Relaxed structures from a DFT study of interstitial C near the interface of SiO2 on 4H-SiC(1-100)

They can include metastable forms and reference structures, such as a clean host or a free molecule. Learned potentials proposed many of the starting structures, and made any amorphous part.

A periodic cell (C81H4O69Si112), relaxed in r2SCAN:
266
Lattice="12.3112 0 0 0 10.0772 0 -0.1149 0.7693 25.09" pbc="T T T"
Si 7.627 5.152 0.223
Si 4.524 5.279 0.18
C 7.748 7.059 0.221
C 1.478 7.178 0.236
C 4.591 7.194 0.161
H 3.025 10.028 0.176
Si 1.474 5.288 0.314
Si 10.741 5.14 0.358
C 10.731 7.032 0.376
Si 6.088 2.693 1.145
Si 3.022 2.78 1.131
C 6.066 4.576 1.068
Si 3.043 7.761 1.131
Si 6.151 7.77 1.059
Si 12.288 2.647 1.158
Si 9.179 2.692 1.232
C 9.154 4.536 1.153
C 12.295 4.533 1.175
C 3.028 4.675 1.188
Si 9.203 7.755 1.204
Si 12.272 7.757 1.183
C 3.032 9.63 1.2
C 12.225 9.635 1.191
C 6.159 9.654 1.165
C 9.182 9.65 1.18
Si 1.489 0.193 2.041
Si 4.583 0.202 2.023
C 1.52 2.086 2.033
C 4.544 2.1 2.011
Si 7.656 0.188 2.091
Si 10.715 0.183 2.094
C 7.626 2.085 2.072
C 10.738 2.077 2.074
Si 6.101 5.218 2.884
Si 9.177 5.211 2.928
Si 12.276 5.2 2.949
Si 3.037 5.251 2.95
C 3.043 7.139 2.92
C 6.138 7.117 2.859
C 12.277 7.101 2.943
C 9.2 7.108 2.955
Si 1.504 2.707 3.816
Si 4.562 2.71 3.801
Si 7.644 2.707 3.831
Si 10.735 2.703 3.835
C 1.503 4.596 3.842
C 4.575 4.601 3.81
C 7.636 4.595 3.807
C 10.724 4.59 3.822
Si 1.504 7.748 3.824
Si 7.655 7.737 3.814
Si 10.74 7.733 3.837
Si 4.593 7.753 3.784
C 1.49 9.635 3.82
C 4.585 9.641 3.805
C 7.66 9.624 3.848
C 10.728 9.621 3.853
Si 3.037 0.185 4.697
Si 6.115 0.188 4.706
Si 9.196 0.183 4.732
Si 12.272 0.185 4.721
C 3.034 2.081 4.7
C 6.103 2.082 4.692
C 9.193 2.08 4.717
C 12.274 2.082 4.712
Si 1.495 5.228 5.616
Si 4.577 5.229 5.584
Si 7.649 5.228 5.588
Si 10.73 5.226 5.598
C 1.5 7.122 5.607
C 4.586 7.125 5.572
C 7.658 7.12 5.591
C 10.738 7.117 5.61
Si 3.03 2.707 6.471
Si 6.113 2.707 6.458
Si 9.2 2.708 6.49
Si 12.267 2.709 6.485
C 3.04 4.598 6.495
C 6.109 4.594 6.464
C 9.196 4.597 6.481
C 12.26 4.598 6.5
Si 3.046 7.744 6.48
Si 6.122 7.748 6.47
Si 9.199 7.746 6.488
Si 12.271 7.745 6.502
C 3.035 9.633 6.476
C 6.12 9.635 6.478
C 9.204 9.634 6.501
C 12.271 9.632 6.496
C 4.575 2.08 7.326
C 7.654 2.083 7.35
Si 4.576 10.263 7.349
C 1.486 2.082 7.362
C 10.741 2.091 7.397
Si 1.496 10.265 7.374
Si 7.662 10.267 7.365
Si 10.742 10.269 7.393
Si 6.109 5.228 8.23
C 6.132 7.12 8.24
Si 3.04 5.226 8.281
Si 9.2 5.232 8.259
Si 12.252 5.229 8.283
C 3.048 7.12 8.267
C 9.202 7.125 8.265
C 12.264 7.122 8.288
Si 1.476 2.701 9.132
Si 4.579 2.709 9.077
Si 7.653 2.713 9.116
C 7.646 4.599 9.089
Si 4.608 7.736 9.135
Si 7.665 7.754 9.143
C 4.583 9.62 9.114
C 7.671 9.639 9.137
Si 10.743 2.718 9.187
C 1.477 4.592 9.155
C 4.594 4.598 9.163
C 10.718 4.609 9.211
Si 1.502 7.746 9.154
Si 10.722 7.753 9.181
C 1.492 9.633 9.155
C 10.75 9.642 9.173
C 3.041 2.051 9.919
C 6.097 2.075 9.948
C 9.186 2.086 10.017
Si 3.05 10.231 10.007
Si 6.116 10.271 9.979
Si 9.21 10.28 10.037
C -0.025 2.102 10.117
Si -0.03 10.275 10.086
Si 7.637 5.241 10.831
Si 1.471 5.238 10.924
C 1.507 7.129 10.935
C 4.649 7.117 10.92
C 7.669 7.139 10.926
Si 4.633 5.224 10.973
Si 10.709 5.263 11.018
C 10.702 7.156 10.991
Si 3.025 2.699 11.621
Si 6.054 2.683 11.698
C 3.022 4.589 11.748
C 6.128 9.687 11.742
Si 9.202 2.696 11.787
C 6.194 4.553 11.831
C 9.11 4.572 11.768
Si 3.101 7.701 11.774
Si -0.041 7.768 11.81
Si 6.158 7.813 11.807
C 3.069 9.571 11.791
C 9.216 9.701 11.825
Si -0.023 2.755 11.941
C 12.25 4.652 11.939
Si 9.163 7.825 11.862
C -0.024 9.629 11.883
C 4.509 2.097 12.593
C 7.594 2.132 12.61
Si 4.587 10.282 12.646
Si 7.64 10.35 12.638
C 1.605 2.041 12.669
C 10.72 2.09 12.721
Si 1.567 10.21 12.701
Si 10.757 10.292 12.788
O 8.677 4.959 13.138
O 3.271 6.928 13.229
O 12.219 7.113 13.315
O 6.354 7.524 13.438
Si 7.13 4.453 13.486
Si 2.978 5.337 13.454
O 8.949 7.58 13.496
Si 0.064 5.518 13.626
H 10.646 2.479 13.747
O 7.296 2.844 13.868
O 2.123 2.503 13.973
H 4.63 9.821 14.049
Si 3.766 2.773 14.138
O 1.548 5.252 14.193
O 1.744 9.659 14.219
O 7.597 9.762 14.156
O 3.975 4.401 14.341
Si 7.625 8.133 14.292
O 10.843 9.813 14.358
O 6.523 5.143 14.772
O 11.387 5.126 14.847
O 4.244 2.079 15.491
Si 1.806 8.945 15.67
O 2.854 7.69 15.767
O 7.599 7.912 15.886
Si 11.223 9.404 15.884
O 0.262 8.49 15.969
Si 6.196 5.103 16.349
Si 11.44 4.686 16.403
O 11.097 3.103 16.471
O 5.186 6.363 16.562
O 9.944 8.728 16.6
O 2.341 10.059 16.736
O 11.588 0.614 16.771
Si 4.288 2.8 16.941
Si 4.054 7.469 16.868
O 5.59 3.739 16.981
O 7.687 5.075 16.95
O 0.586 4.913 17.102
O 4.681 8.974 17.117
O 3.061 3.827 17.162
Si 8.441 8.515 17.17
O 10.305 5.447 17.265
Si 11.762 2.018 17.475
O 0.999 2.405 17.735
Si 3.639 10.1 17.724
O 4.255 1.514 17.931
Si 1.618 3.901 17.859
O 7.722 9.791 17.933
Si 8.876 5.289 18.01
O 3.284 7.055 18.237
C 8.217 7.032 18.362
O 11.069 2.091 18.926
O 7.145 7.089 18.957
O 8.851 4.084 19.088
O 3.201 9.554 19.188
O 1.828 4.318 19.402
Si 7.954 10.163 19.532
Si 3.301 7.973 19.576
O 9.523 9.672 19.603
O 7.844 1.704 19.916
O 4.718 7.71 20.277
Si 8.554 3.139 20.385
O 1.991 7.586 20.413
O 11.601 8.059 20.367
Si 11.301 2.096 20.53
O 6.957 9.279 20.498
Si 10.62 9.313 20.74
Si 1.207 4.293 20.892
O 0.224 3.011 21.018
O 11.524 10.637 21.005
O 9.929 2.709 21.127
O 0.365 5.676 21.092
Si 0.557 7.289 21.076
Si 6.067 8.018 21.104
O 6.846 6.629 21.422
O 7.827 4.158 21.453
O 2.439 4.113 21.96
O 9.626 8.986 21.964
Si 7.803 5.607 22.217
O 9.233 6.422 22.348
O 0.597 7.877 22.57
O 5.496 8.399 22.567
Si 9.35 7.884 23.08
O 2.914 8.955 23.11
Si 2.744 4.496 23.501
Si 1.383 8.778 23.638
Si 4.448 8.947 23.627
O 0.743 10.292 23.676
O 4.095 5.409 23.762
O 7.368 5.389 23.772
O 4.912 10.522 23.771
O 7.623 0.896 23.863
O 10.476 0.869 23.888
O 1.458 5.414 23.906
O 7.979 8.222 23.92
H 10.671 5.487 24.039
O 10.635 8.123 24.048
Si 11.967 1.032 24.562
Si 6.148 1.121 24.562
Si 9.052 1.202 24.601
O 2.854 3.251 24.577
O -0.103 2.651 24.766
O 5.95 2.732 24.755
O 9.067 2.824 24.819

A periodic cell (C81H4O69Si112), relaxed in r2SCAN:
266
Lattice="12.3112 0 0 0 10.0772 0 -0.1149 0.7693 25.09" pbc="T T T"
Si 7.633 5.155 0.191
Si 4.535 5.273 0.178
C 7.764 7.063 0.206
C 1.493 7.177 0.242
C 4.606 7.186 0.165
H 3.039 10.024 0.177
Si 1.485 5.288 0.317
Si 10.758 5.139 0.352
C 10.747 7.031 0.378
Si 6.102 2.687 1.139
Si 3.034 2.778 1.125
C 9.162 4.536 1.135
C 6.081 4.572 1.058
Si 3.059 7.758 1.135
Si 6.168 7.766 1.058
Si 12.302 2.647 1.163
Si 9.192 2.693 1.229
C -0.003 4.532 1.18
C 3.041 4.671 1.188
Si 9.218 7.752 1.201
Si 12.286 7.756 1.188
C 3.049 9.626 1.201
C 6.174 9.649 1.162
C 9.198 9.648 1.18
C 12.24 9.634 1.196
Si 1.504 0.191 2.044
Si 4.599 0.199 2.023
C 1.535 2.083 2.034
C 4.558 2.097 2.007
Si 7.671 0.185 2.09
Si 10.729 0.181 2.097
C 7.64 2.081 2.07
C 10.75 2.076 2.075
Si 6.117 5.212 2.878
Si 9.189 5.208 2.919
C 3.059 7.134 2.923
C 6.155 7.112 2.858
C 12.292 7.098 2.948
Si 3.052 5.246 2.95
Si 12.29 5.197 2.952
C 9.214 7.104 2.953
Si 1.52 2.702 3.818
Si 4.577 2.705 3.8
Si 7.658 2.701 3.83
Si 10.748 2.699 3.837
C 1.518 4.592 3.845
C 4.592 4.596 3.809
C 7.652 4.589 3.804
C 10.735 4.587 3.821
Si 1.519 7.743 3.828
Si 4.609 7.748 3.785
Si 7.67 7.731 3.814
Si 10.754 7.728 3.839
C 1.506 9.631 3.824
C 4.602 9.636 3.806
C 7.675 9.62 3.848
C 10.742 9.617 3.856
Si 3.054 0.18 4.7
Si 6.131 0.183 4.709
Si 9.21 0.177 4.736
Si 12.286 0.18 4.724
C 3.051 2.076 4.702
C 6.119 2.076 4.694
C 9.206 2.075 4.72
C 12.288 2.077 4.713
Si 1.512 5.222 5.618
Si 4.595 5.223 5.585
Si 7.665 5.222 5.587
Si 10.743 5.22 5.599
C 1.517 7.116 5.611
C 4.604 7.12 5.575
C 7.674 7.114 5.592
C 10.752 7.111 5.613
Si -0.029 2.702 6.486
Si 3.049 2.701 6.473
Si 6.13 2.7 6.461
Si 9.214 2.701 6.494
C 3.059 4.591 6.497
C 6.127 4.588 6.468
C 9.21 4.59 6.485
C 12.275 4.591 6.501
Si -0.025 7.738 6.506
Si 3.064 7.738 6.484
Si 6.14 7.741 6.475
Si 9.213 7.739 6.493
C -0.025 9.626 6.5
C 3.052 9.626 6.481
C 6.137 9.628 6.483
C 9.218 9.627 6.507
C 4.594 2.074 7.331
C 1.503 2.075 7.361
C 7.669 2.076 7.357
C 10.755 2.083 7.399
Si 1.512 10.257 7.377
Si 4.595 10.255 7.356
Si 7.677 10.259 7.375
Si 10.756 10.261 7.399
Si 6.129 5.22 8.236
C 6.151 7.112 8.246
Si 3.061 5.218 8.283
Si 9.214 5.224 8.265
Si 12.269 5.221 8.284
C -0.032 7.114 8.293
C 3.067 7.113 8.272
C 9.217 7.117 8.271
Si 1.494 2.692 9.13
Si 4.6 2.7 9.084
Si 7.669 2.703 9.126
C 7.662 4.591 9.103
Si 4.628 7.728 9.143
C 4.602 9.612 9.124
C 7.687 9.63 9.149
Si 10.757 2.708 9.188
C 1.498 4.583 9.151
C 4.615 4.589 9.17
C 10.734 4.6 9.213
Si 1.52 7.738 9.158
Si 7.682 7.744 9.154
Si 10.736 7.744 9.188
C 1.508 9.624 9.159
C 10.762 9.632 9.18
C 3.059 2.042 9.918
C 6.115 2.067 9.965
C 9.202 2.075 10.025
Si 3.067 10.222 10.012
Si 6.134 10.26 9.997
C -0.008 2.091 10.11
Si -0.017 10.264 10.089
Si 9.224 10.269 10.052
Si 7.655 5.232 10.85
Si 1.495 5.229 10.916
C 1.525 7.121 10.938
C 4.67 7.109 10.928
C 7.687 7.13 10.941
Si 4.656 5.215 10.983
Si 10.727 5.253 11.019
C 10.717 7.146 10.999
Si 3.044 2.693 11.616
Si 6.074 2.673 11.719
C 3.044 4.582 11.748
Si 9.217 2.683 11.796
C 9.131 4.559 11.778
Si 3.118 7.693 11.778
Si -0.025 7.755 11.818
Si 6.177 7.797 11.829
C 3.081 9.563 11.798
C 6.144 9.671 11.764
C 9.23 9.69 11.847
Si -0.007 2.748 11.925
C 6.215 4.547 11.866
C -0.031 4.641 11.918
Si 9.181 7.813 11.883
C -0.013 9.619 11.89
C 4.522 2.084 12.597
C 7.611 2.114 12.634
C 1.618 2.043 12.652
C 10.742 2.087 12.715
Si 1.576 10.214 12.694
Si 4.599 10.27 12.657
Si 7.655 10.327 12.673
Si 10.772 10.294 12.799
O 8.71 4.941 13.152
O 3.297 6.921 13.232
O 12.234 7.084 13.318
Si 7.168 4.444 13.53
Si 3.006 5.33 13.454
O 6.377 7.486 13.458
O 8.97 7.562 13.518
Si 0.098 5.484 13.6
H 10.678 2.476 13.741
O 7.32 2.83 13.891
O 2.125 2.52 13.953
Si 3.77 2.767 14.13
H 4.634 9.812 14.061
O 1.577 5.244 14.194
O 1.731 9.705 14.226
O 7.606 9.72 14.189
O 4.018 4.395 14.331
Si 7.643 8.09 14.333
O 10.852 9.862 14.384
O 11.4 5.005 14.763
O 6.687 5.113 14.888
O 4.193 2.063 15.495
O 2.79 7.705 15.732
Si 1.76 8.963 15.659
O 7.606 7.829 15.93
O 0.236 8.462 15.93
Si 11.205 9.381 15.896
Si 11.36 4.541 16.308
O 11.123 2.942 16.379
Si 6.099 5.145 16.39
O 5.048 6.373 16.444
O 9.93 8.662 16.553
Si 3.975 7.498 16.831
O 2.277 10.051 16.759
Si 4.211 2.815 16.929
O 11.569 10.577 16.905
O 5.518 3.745 16.954
O 10.062 5.213 16.986
O 2.99 3.861 17.125
O 0.438 4.849 17.119
O 4.624 8.993 17.092
Si 8.474 8.392 17.218
O 7.373 5.348 17.331
Si 11.777 1.954 17.488
O 1.017 2.358 17.704
Si 3.589 10.117 17.725
Si 1.549 3.885 17.843
O 4.178 1.541 17.934
Si 8.815 5.235 18.015
O 7.756 9.658 17.994
O 3.239 7.079 18.218
C 8.838 7.017 18.586
O 11.12 2.17 18.939
O 8.837 3.994 19.045
O 3.2 9.565 19.2
O 1.774 4.308 19.382
Si 3.325 7.983 19.566
Si 7.991 10.153 19.561
O 9.031 7.353 19.74
O 9.604 9.922 19.651
O 7.762 1.691 19.92
O 4.796 7.713 20.166
O 11.687 8.152 20.337
Si 8.527 3.101 20.375
O 2.069 7.586 20.472
O 6.996 9.229 20.498
Si 11.307 2.121 20.55
Si 10.67 9.375 20.741
Si 1.188 4.331 20.889
O 11.604 10.68 21.04
O 9.894 2.659 21.122
O 0.183 3.079 21.074
O 0.371 5.728 21.069
Si 0.592 7.337 21.073
Si 6.083 7.998 21.099
O 6.876 6.595 21.29
O 7.839 4.158 21.433
O 2.439 4.148 21.942
O 9.684 8.994 21.959
Si 7.816 5.614 22.183
O 9.232 6.421 22.401
O 0.606 7.895 22.578
O 5.472 8.307 22.553
Si 9.372 7.902 23.075
O 2.93 8.956 23.119
Si 2.746 4.505 23.491
Si 1.399 8.785 23.648
Si 4.464 8.919 23.627
O 7.32 5.419 23.731
O 0.773 10.302 23.691
O 4.966 10.483 23.741
O 4.097 5.415 23.756
O 7.648 0.901 23.858
O 10.498 0.871 23.892
O 1.46 5.418 23.908
O 7.992 8.254 23.909
H 10.708 5.486 24.035
O 10.65 8.134 24.055
Si 11.986 1.035 24.567
Si 6.172 1.11 24.556
Si 9.073 1.202 24.601
O 2.862 3.257 24.567
O 5.957 2.719 24.75
O -0.087 2.654 24.771
O 9.084 2.825 24.817

A periodic cell (C81H4O69Si112, charge +1, net moment 1 μB), relaxed in r2SCAN:
266
Lattice="12.3112 0 0 0 10.0772 0 -0.1149 0.7693 25.09" pbc="T T T"
Si 7.631 5.148 0.199
Si 4.535 5.269 0.179
C 7.769 7.056 0.202
C 1.495 7.177 0.242
C 4.611 7.183 0.165
H 3.042 10.024 0.176
Si 1.486 5.286 0.316
Si 10.755 5.132 0.353
C 10.748 7.026 0.372
Si 6.103 2.682 1.14
Si 3.034 2.775 1.125
C 9.162 4.533 1.136
C 6.081 4.567 1.059
Si 3.06 7.757 1.139
Si 6.167 7.766 1.066
Si 12.302 2.645 1.162
Si 9.192 2.688 1.23
C -0.003 4.531 1.177
C 3.041 4.669 1.187
Si 9.218 7.755 1.207
Si 12.288 7.758 1.19
C 3.05 9.625 1.2
C 6.176 9.647 1.161
C 9.2 9.646 1.18
C 12.241 9.634 1.195
Si 1.506 0.19 2.046
Si 4.599 0.197 2.026
C 1.535 2.082 2.033
C 4.559 2.094 2.007
Si 7.671 0.184 2.094
Si 10.731 0.181 2.101
C 7.64 2.079 2.071
C 10.751 2.075 2.076
Si 6.117 5.21 2.881
Si 9.188 5.205 2.922
C 3.06 7.132 2.923
C 6.156 7.11 2.859
C 12.291 7.096 2.946
Si 3.052 5.244 2.951
Si 12.29 5.196 2.952
C 9.214 7.102 2.951
Si 1.52 2.701 3.82
Si 4.578 2.703 3.801
Si 7.658 2.699 3.832
Si 10.748 2.697 3.839
C 1.518 4.59 3.844
C 4.592 4.594 3.809
C 7.652 4.587 3.805
C 10.735 4.585 3.821
Si 1.519 7.742 3.829
Si 4.609 7.747 3.789
Si 7.67 7.731 3.818
Si 10.755 7.728 3.843
C 1.507 9.63 3.824
C 4.603 9.635 3.807
C 7.676 9.618 3.849
C 10.743 9.615 3.857
Si 3.054 0.179 4.702
Si 6.13 0.181 4.712
Si 9.21 0.177 4.739
Si 12.287 0.179 4.727
C -0.023 2.076 4.714
C 3.051 2.075 4.703
C 6.119 2.075 4.695
C 9.207 2.074 4.721
Si 1.512 5.22 5.619
Si 4.595 5.221 5.587
Si 7.665 5.22 5.59
Si 10.743 5.219 5.601
C 1.517 7.115 5.611
C 4.604 7.118 5.576
C 7.674 7.112 5.593
C 10.752 7.11 5.614
Si -0.029 2.701 6.488
Si 3.049 2.699 6.475
Si 6.13 2.698 6.464
Si 9.214 2.7 6.496
C 3.059 4.59 6.498
C 6.126 4.586 6.469
C 9.21 4.589 6.487
C 12.275 4.59 6.502
Si -0.025 7.737 6.507
Si 3.064 7.737 6.485
Si 6.139 7.74 6.477
Si 9.213 7.738 6.495
C -0.025 9.624 6.502
C 3.053 9.625 6.482
C 6.137 9.626 6.485
C 9.218 9.626 6.508
C 4.594 2.072 7.333
C 1.503 2.074 7.363
C 7.669 2.074 7.36
C 10.755 2.082 7.401
Si 1.512 10.256 7.379
Si 4.594 10.254 7.358
Si 7.676 10.258 7.376
Si 10.756 10.261 7.4
Si 6.129 5.218 8.238
C 6.15 7.111 8.248
Si 3.061 5.217 8.284
Si 9.214 5.222 8.267
Si 12.269 5.22 8.285
C -0.032 7.113 8.293
C 3.067 7.111 8.273
C 9.217 7.115 8.273
Si 1.494 2.692 9.131
Si 4.599 2.699 9.085
Si 7.669 2.702 9.127
C 7.662 4.589 9.105
Si 4.626 7.727 9.142
C 4.602 9.61 9.127
Si 10.757 2.707 9.19
C 1.498 4.582 9.153
C 4.615 4.587 9.173
C 10.734 4.599 9.215
Si 1.519 7.737 9.158
Si 7.681 7.743 9.154
Si 10.737 7.743 9.187
C 1.507 9.623 9.162
C 7.686 9.628 9.152
C 10.762 9.631 9.182
C 3.059 2.041 9.921
C 6.116 2.065 9.969
C 9.202 2.073 10.029
Si 3.066 10.221 10.013
Si 6.134 10.258 9.999
C -0.008 2.091 10.113
Si -0.017 10.264 10.088
Si 9.222 10.268 10.052
Si 1.496 5.229 10.917
Si 7.655 5.229 10.851
C 1.525 7.12 10.94
C 4.667 7.107 10.929
C 7.686 7.128 10.943
Si 4.655 5.214 10.984
Si 10.727 5.252 11.019
C 10.718 7.144 11
Si 3.044 2.693 11.617
Si 6.073 2.671 11.721
Si 9.217 2.682 11.798
C 3.044 4.581 11.753
C 9.131 4.558 11.781
Si 3.116 7.691 11.78
Si -0.024 7.756 11.816
Si 6.173 7.794 11.822
C 3.08 9.562 11.802
C 6.143 9.668 11.77
C 9.228 9.687 11.849
Si -0.006 2.748 11.927
C 6.215 4.546 11.871
C -0.032 4.641 11.922
Si 9.182 7.809 11.876
C -0.014 9.619 11.892
C 4.523 2.083 12.6
C 7.611 2.112 12.641
C 1.619 2.045 12.655
C 10.742 2.085 12.719
Si 1.574 10.218 12.691
Si 4.597 10.269 12.66
Si 7.653 10.325 12.675
Si 10.77 10.292 12.792
O 8.712 4.937 13.158
O 3.295 6.921 13.236
O 12.238 7.091 13.321
Si 7.169 4.44 13.528
Si 3.005 5.329 13.456
O 6.37 7.474 13.459
O 8.972 7.553 13.518
Si 0.102 5.49 13.597
H 10.675 2.474 13.745
O 7.321 2.829 13.899
O 2.127 2.52 13.958
Si 3.772 2.767 14.13
H 4.632 9.812 14.066
O 1.576 5.242 14.201
O 1.719 9.72 14.23
O 7.607 9.711 14.196
O 4.022 4.397 14.339
Si 7.639 8.081 14.308
O 10.833 9.851 14.384
O 11.398 5.029 14.771
O 6.711 5.111 14.903
O 4.2 2.067 15.499
O 2.791 7.721 15.728
Si 1.766 8.98 15.658
O 7.616 7.824 15.925
O 0.243 8.475 15.946
Si 11.223 9.396 15.885
Si 11.373 4.566 16.307
O 11.091 2.979 16.406
Si 6.072 5.151 16.376
O 5.046 6.39 16.434
O 9.955 8.658 16.58
Si 3.969 7.513 16.828
O 2.279 10.066 16.763
O 11.552 0.528 16.887
Si 4.206 2.818 16.929
O 5.514 3.756 16.966
O 10.063 5.258 16.994
O 2.982 3.861 17.12
O 0.436 4.873 17.133
Si 8.474 8.462 17.147
O 4.626 9.003 17.098
O 7.344 5.382 17.349
Si 11.759 1.974 17.492
O 0.994 2.381 17.721
Si 3.589 10.127 17.731
Si 1.55 3.902 17.849
O 4.181 1.549 17.942
Si 8.79 5.183 17.957
O 7.751 9.653 17.986
O 3.235 7.085 18.212
C 8.851 7.034 18.55
O 11.083 2.155 18.942
O 8.831 4.018 19.048
O 3.198 9.569 19.203
O 1.787 4.328 19.383
Si 3.32 7.986 19.562
O 9.595 9.838 19.636
Si 7.996 10.152 19.567
O 9.091 7.29 19.681
O 7.79 1.687 19.908
O 4.796 7.713 20.154
O 11.688 8.149 20.341
Si 8.528 3.106 20.387
Si 11.309 2.135 20.55
O 2.071 7.585 20.474
O 7.014 9.2 20.475
Si 10.684 9.374 20.757
Si 1.201 4.338 20.891
O 11.586 10.693 21.041
O 9.899 2.685 21.125
O 0.192 3.083 21.052
O 0.369 5.729 21.071
Si 0.6 7.335 21.082
Si 6.073 7.989 21.097
O 6.887 6.592 21.262
O 7.823 4.157 21.424
O 2.444 4.149 21.942
O 9.677 8.98 21.95
Si 7.803 5.61 22.187
O 9.226 6.42 22.361
O 5.476 8.3 22.549
O 0.602 7.903 22.58
Si 9.368 7.889 23.072
O 2.934 8.95 23.115
Si 2.751 4.504 23.494
Si 4.467 8.916 23.63
O 7.322 5.423 23.729
Si 1.405 8.788 23.652
O 0.774 10.303 23.688
O 4.976 10.476 23.734
O 4.103 5.414 23.755
O 7.653 0.892 23.855
O 10.5 0.865 23.888
O 1.464 5.42 23.903
O 7.99 8.233 23.904
H 10.697 5.488 24.031
O 10.641 8.127 24.053
Si 11.988 1.035 24.569
Si 6.176 1.106 24.556
Si 9.076 1.2 24.602
O 2.863 3.255 24.566
O 5.963 2.716 24.748
O -0.089 2.654 24.768
O 9.085 2.822 24.815
